Relaxed structures: Immm Rb2PtS2(001) on F-43m AlAs(100)

5 cells of Rb2PtS2(001) on 8 of AlAs(100), with [110] along [01-1]; the film is strained by −1.3% and −1.6% in the plane and +0.9% along its normal. The learned potential PET-MAD placed the film on the substrate, for up to three pairs of terminations. DFT then relaxed up to 6 Å on each side of the interface, with the rest of the substrate held and the rest of the film rigid, and the same atoms of each slab alone.

The interface (56 Al, 56 As, 25 Pt, 50 Rb and 50 S atoms), relaxed in r2SCAN+rVV10:
237
Lattice="0 8.0146 0 -16.0292 0 0 0 0 60.48" pbc="T T F"
As -10.015 3.984 7.06
As -2.001 3.984 7.06
As -14.023 7.992 7.06
As -6.008 7.992 7.06
Al -12.547 0.002 8.857
Al -4.533 0.002 8.857
Al -11.498 4.006 8.853
Al -8.54 4.009 8.857
Al -3.483 4.006 8.853
Al -0.526 4.009 8.857
Al -15.505 8.014 8.853
Al -7.491 8.014 8.853
As -16.025 2.005 10.169
As -12.022 2.004 10.171
As -8.011 2.005 10.169
As -4.007 2.004 10.171
As -12.018 6.012 10.169
As -8.015 6.012 10.171
As -4.003 6.012 10.169
As 0 6.012 10.171
Al -14.026 2.027 11.6
Al -10.017 1.98 11.598
Al -6.011 2.027 11.6
Al -2.003 1.98 11.598
Al -14.025 5.987 11.598
Al -10.018 6.035 11.6
Al -6.01 5.987 11.598
Al -2.004 6.035 11.6
As -14.026 0 13.009
As -10.018 0 13.009
As -6.011 0 13.009
As -2.004 0 13.009
As -14.026 4.007 13.009
As -10.018 4.007 13.009
As -6.011 4.007 13.009
As -2.004 4.007 13.009
Al -12.022 0 14.426
Al -8.015 0 14.426
Al -4.007 0 14.426
Al 0 0 14.426
Al -12.022 4.007 14.426
Al -8.015 4.007 14.426
Al -4.007 4.007 14.426
Al 0 4.007 14.426
As -12.022 2.004 15.843
As -8.015 2.004 15.843
As -4.007 2.004 15.843
As 0 2.004 15.843
As -12.022 6.011 15.843
As -8.015 6.011 15.843
As -4.007 6.011 15.843
As 0 6.011 15.843
Al -14.026 2.004 17.26
Al -10.018 2.004 17.26
Al -6.011 2.004 17.26
Al -2.004 2.004 17.26
Al -14.026 6.011 17.26
Al -10.018 6.011 17.26
Al -6.011 6.011 17.26
Al -2.004 6.011 17.26
As -14.026 0 18.677
As -10.018 0 18.677
As -6.011 0 18.677
As -2.004 0 18.677
As -14.026 4.007 18.677
As -10.018 4.007 18.677
As -6.011 4.007 18.677
As -2.004 4.007 18.677
Al -12.022 0 20.093
Al -8.015 0 20.093
Al -4.007 0 20.093
Al 0 0 20.093
Al -12.022 4.007 20.093
Al -8.015 4.007 20.093
Al -4.007 4.007 20.093
Al 0 4.007 20.093
As -16.02 2.004 21.536
As -12.047 2.003 21.494
As -7.981 2.005 21.52
As -4.006 2.006 21.506
As -16.026 6.008 21.508
As -12.058 6.008 21.519
As -7.989 6.011 21.493
As -4.011 6.01 21.535
Al -10.032 2.001 22.861
Al -2.018 2.006 22.937
Al -10.007 6.008 22.856
Al -1.984 6.003 22.938
Al -14.01 1.993 22.969
Al -5.973 2.017 22.964
Al -14.062 5.993 22.97
Al -6.023 6.017 22.964
As -10.02 4.006 24.261
As -10.022 8.009 24.265
As -5.992 0.01 24.412
As -14.05 3.988 24.434
As -5.984 4.021 24.426
As -1.999 4.004 24.378
As -14.037 7.999 24.418
As -1.999 8.012 24.351
Al -8.066 0.52 25.602
Al -8.062 3.474 25.598
Al -11.973 4.539 25.609
Al -11.969 7.478 25.618
Al -0.037 0.569 25.691
Al -0.049 3.381 25.717
Al -3.955 4.615 25.709
Al -3.962 7.436 25.683
As -8.448 1.99 27.36
As -11.592 6.013 27.385
As -0.156 1.961 27.589
As -3.855 6.035 27.574
Rb -3.564 0.718 29.847
Rb -10.007 3.92 29.828
Rb -0.424 7.083 29.806
Rb -6.738 2.32 30.14
Rb -13.318 5.371 30.116
S -13.916 0.093 31.887
Pt -11.626 0.641 31.893
S -9.351 1.219 31.889
S -1.08 1.697 31.88
Pt -14.827 2.257 31.887
S -12.537 2.798 31.908
S -4.273 3.307 31.919
Pt -2.003 3.862 31.89
S -15.764 4.419 31.908
S -7.493 4.926 31.922
Pt -5.204 5.469 31.892
S -2.921 6.028 31.864
S -10.687 6.506 31.896
Pt -8.409 7.083 31.895
S -6.117 7.629 31.893
Rb -3.598 0.649 33.784
Rb -6.815 2.255 33.819
Rb -10.018 3.857 33.782
Rb -13.219 5.464 33.814
Rb -0.406 7.065 33.78
Rb -13.218 1.449 34.915
Rb -0.394 3.048 34.913
Rb -3.594 4.665 34.913
Rb -6.801 6.264 34.919
Rb -10.009 7.863 34.914
S -15.734 0.422 36.83
S -7.49 0.879 36.828
Pt -5.2 1.453 36.83
S -2.911 2.025 36.83
S -10.696 2.482 36.828
Pt -8.406 3.056 36.83
S -6.117 3.628 36.83
S -13.902 4.085 36.828
Pt -11.611 4.659 36.83
S -9.322 5.231 36.83
S -1.079 5.688 36.828
Pt -14.817 6.262 36.83
S -12.528 6.834 36.83
S -4.285 7.291 36.828
Pt -1.994 7.865 36.83
Rb -13.215 1.456 38.74
Rb -0.392 3.058 38.74
Rb -3.597 4.661 38.74
Rb -6.803 6.264 38.74
Rb -10.009 7.867 38.74
Rb -3.598 0.654 39.86
Rb -6.804 2.257 39.86
Rb -10.01 3.86 39.86
Rb -13.216 5.463 39.86
Rb -0.393 7.066 39.86
S -13.902 0.078 41.77
Pt -11.611 0.651 41.771
S -9.322 1.223 41.772
S -1.079 1.681 41.77
Pt -14.817 2.254 41.771
S -12.528 2.826 41.772
S -4.285 3.284 41.77
Pt -1.994 3.857 41.771
S -15.734 4.429 41.772
S -7.49 4.887 41.77
Pt -5.2 5.46 41.771
S -2.911 6.032 41.772
S -10.696 6.49 41.77
Pt -8.406 7.063 41.771
S -6.117 7.635 41.772
Rb -3.597 0.654 43.682
Rb -6.803 2.257 43.682
Rb -10.009 3.86 43.682
Rb -13.215 5.463 43.682
Rb -0.392 7.066 43.682
Rb -13.216 1.455 44.802
Rb -0.393 3.058 44.802
Rb -3.598 4.661 44.802
Rb -6.804 6.264 44.802
Rb -10.01 7.867 44.802
S -15.734 0.422 46.713
S -7.49 0.879 46.711
Pt -5.2 1.453 46.713
S -2.911 2.025 46.713
S -10.696 2.482 46.711
Pt -8.406 3.056 46.713
S -6.117 3.628 46.713
S -13.902 4.085 46.711
Pt -11.611 4.659 46.713
S -9.322 5.231 46.713
S -1.079 5.688 46.711
Pt -14.817 6.262 46.713
S -12.528 6.834 46.713
S -4.285 7.291 46.711
Pt -1.994 7.865 46.713
Rb -13.214 1.455 48.64
Rb -0.391 3.058 48.64
Rb -3.596 4.66 48.64
Rb -6.802 6.263 48.64
Rb -10.008 7.866 48.64
Rb -3.608 0.654 49.705
Rb -6.814 2.257 49.705
Rb -10.019 3.86 49.705
Rb -13.225 5.463 49.705
Rb -0.402 7.066 49.705
S -13.912 0.085 51.669
Pt -11.622 0.654 51.677
S -9.333 1.223 51.682
S -1.088 1.688 51.669
Pt -14.828 2.257 51.677
S -12.539 2.826 51.682
S -4.294 3.291 51.669
Pt -2.004 3.86 51.677
S -15.744 4.429 51.682
S -7.5 4.894 51.669
Pt -5.21 5.463 51.677
S -2.921 6.032 51.682
S -10.706 6.497 51.669
Pt -8.416 7.066 51.677
S -6.127 7.635 51.682
Rb -3.599 0.663 53.391
Rb -6.805 2.266 53.391
Rb -10.011 3.869 53.391
Rb -13.217 5.472 53.391
Rb -0.393 7.075 53.391

The strained slab of Immm Rb2PtS2(001) alone (25 Pt, 50 Rb and 50 S atoms), relaxed in r2SCAN+rVV10:
125
Lattice="0 8.0146 0 -16.0292 0 0 0 0 38.4" pbc="T T F"
Rb -3.591 0.643 7.613
Rb -6.795 2.245 7.616
Rb -10.002 3.849 7.612
Rb -13.208 5.451 7.616
Rb -0.384 7.055 7.613
S -13.895 0.069 9.297
Pt -11.607 0.637 9.27
S -9.319 1.207 9.285
S -1.072 1.671 9.295
Pt -14.813 2.241 9.27
S -12.524 2.809 9.286
S -4.278 3.274 9.296
Pt -1.989 3.843 9.27
S -15.73 4.413 9.285
S -7.484 4.877 9.296
Pt -5.195 5.446 9.271
S -2.907 6.016 9.285
S -10.689 6.48 9.295
Pt -8.401 7.049 9.27
S -6.112 7.618 9.286
Rb -3.591 0.635 11.268
Rb -6.8 2.238 11.267
Rb -10.005 3.84 11.268
Rb -13.209 5.445 11.267
Rb -0.388 7.046 11.267
Rb -13.2 1.435 12.314
Rb -0.377 3.038 12.313
Rb -3.583 4.641 12.313
Rb -6.789 6.244 12.314
Rb -9.995 7.846 12.312
S -15.719 0.404 14.254
S -7.475 0.861 14.252
Pt -5.184 1.435 14.254
S -2.896 2.007 14.254
S -10.681 2.464 14.252
Pt -8.39 3.038 14.254
S -6.101 3.61 14.254
S -13.887 4.067 14.252
Pt -11.596 4.641 14.254
S -9.307 5.213 14.254
S -1.063 5.67 14.252
Pt -14.802 6.244 14.254
S -12.513 6.815 14.254
S -4.269 7.273 14.252
Pt -1.979 7.846 14.254
Rb -13.2 1.437 16.165
Rb -0.376 3.04 16.165
Rb -3.582 4.643 16.165
Rb -6.788 6.246 16.165
Rb -9.994 7.849 16.165
Rb -3.583 0.636 17.284
Rb -6.789 2.239 17.284
Rb -9.995 3.841 17.284
Rb -13.201 5.444 17.284
Rb -0.377 7.047 17.284
S -13.887 0.06 19.194
Pt -11.596 0.633 19.195
S -9.307 1.205 19.196
S -1.063 1.663 19.194
Pt -14.802 2.236 19.195
S -12.513 2.808 19.196
S -4.269 3.266 19.194
Pt -1.979 3.839 19.195
S -15.719 4.411 19.196
S -7.475 4.869 19.194
Pt -5.184 5.442 19.195
S -2.896 6.014 19.196
S -10.681 6.471 19.194
Pt -8.39 7.045 19.195
S -6.101 7.617 19.196
Rb -3.582 0.636 21.106
Rb -6.788 2.239 21.106
Rb -9.994 3.842 21.106
Rb -13.2 5.445 21.106
Rb -0.376 7.048 21.106
Rb -13.201 1.437 22.226
Rb -0.377 3.04 22.226
Rb -3.583 4.643 22.226
Rb -6.789 6.246 22.226
Rb -9.995 7.849 22.226
S -15.719 0.404 24.138
S -7.475 0.861 24.136
Pt -5.184 1.435 24.137
S -2.896 2.007 24.138
S -10.681 2.464 24.136
Pt -8.39 3.038 24.137
S -6.101 3.61 24.138
S -13.887 4.067 24.136
Pt -11.596 4.641 24.137
S -9.307 5.213 24.138
S -1.063 5.67 24.136
Pt -14.802 6.244 24.137
S -12.513 6.815 24.138
S -4.269 7.273 24.136
Pt -1.979 7.846 24.137
Rb -13.199 1.436 26.064
Rb -0.375 3.039 26.064
Rb -3.581 4.642 26.064
Rb -6.787 6.245 26.064
Rb -9.993 7.848 26.064
Rb -3.592 0.636 27.129
Rb -6.798 2.239 27.129
Rb -10.004 3.841 27.129
Rb -13.21 5.444 27.129
Rb -0.387 7.047 27.129
S -13.897 0.067 29.093
Pt -11.607 0.636 29.101
S -9.318 1.205 29.106
S -1.073 1.67 29.093
Pt -14.812 2.239 29.101
S -12.523 2.808 29.106
S -4.279 3.272 29.093
Pt -1.989 3.842 29.101
S -15.729 4.411 29.106
S -7.485 4.875 29.093
Pt -5.195 5.445 29.101
S -2.906 6.014 29.106
S -10.691 6.478 29.093
Pt -8.401 7.048 29.101
S -6.112 7.617 29.106
Rb -3.584 0.645 30.815
Rb -6.79 2.248 30.815
Rb -9.996 3.851 30.815
Rb -13.201 5.454 30.815
Rb -0.378 7.057 30.815
